Relaxed crystal structures

La4Co3O9 (Pnma), relaxed in r2SCAN:
{"group": "Pnma", "cell": {"a": 5.421, "b": 28.439, "c": 5.662}, "sites": [["La", "8d", 0.2521, 0.0497, 0.0157], ["La", "8d", 0.2427, 0.1725, 0.9825], ["Co", "4c", 0.205, 0.25, 0.4431], ["Co", "8d", 0.2501, 0.1102, 0.4996], ["O", "4c", 0.3388, 0.25, 0.1147], ["O", "8d", 0.0063, 0.6181, 0.7446], ["O", "8d", -0.001, 0.6035, 0.2488], ["O", "8d", 0.2247, 0.6889, 0.0714], ["O", "8d", 0.2533, 0.5307, 0.9369]]}

La2CoO4 (P42/ncm), relaxed in r2SCAN:
{"group": "P4_2/ncm", "origin": 2, "cell": {"a": 5.53, "c": 12.63}, "sites": [["La", "8i", -0.0121, -0.0121, 0.3622], ["Co", "4d", 0, 0, 0], ["O", "4a", 0.75, 0.25, 0], ["O", "4e", 0.25, 0.25, -0.0209], ["O", "8i", 0.0422, 0.0422, 0.1809]]}
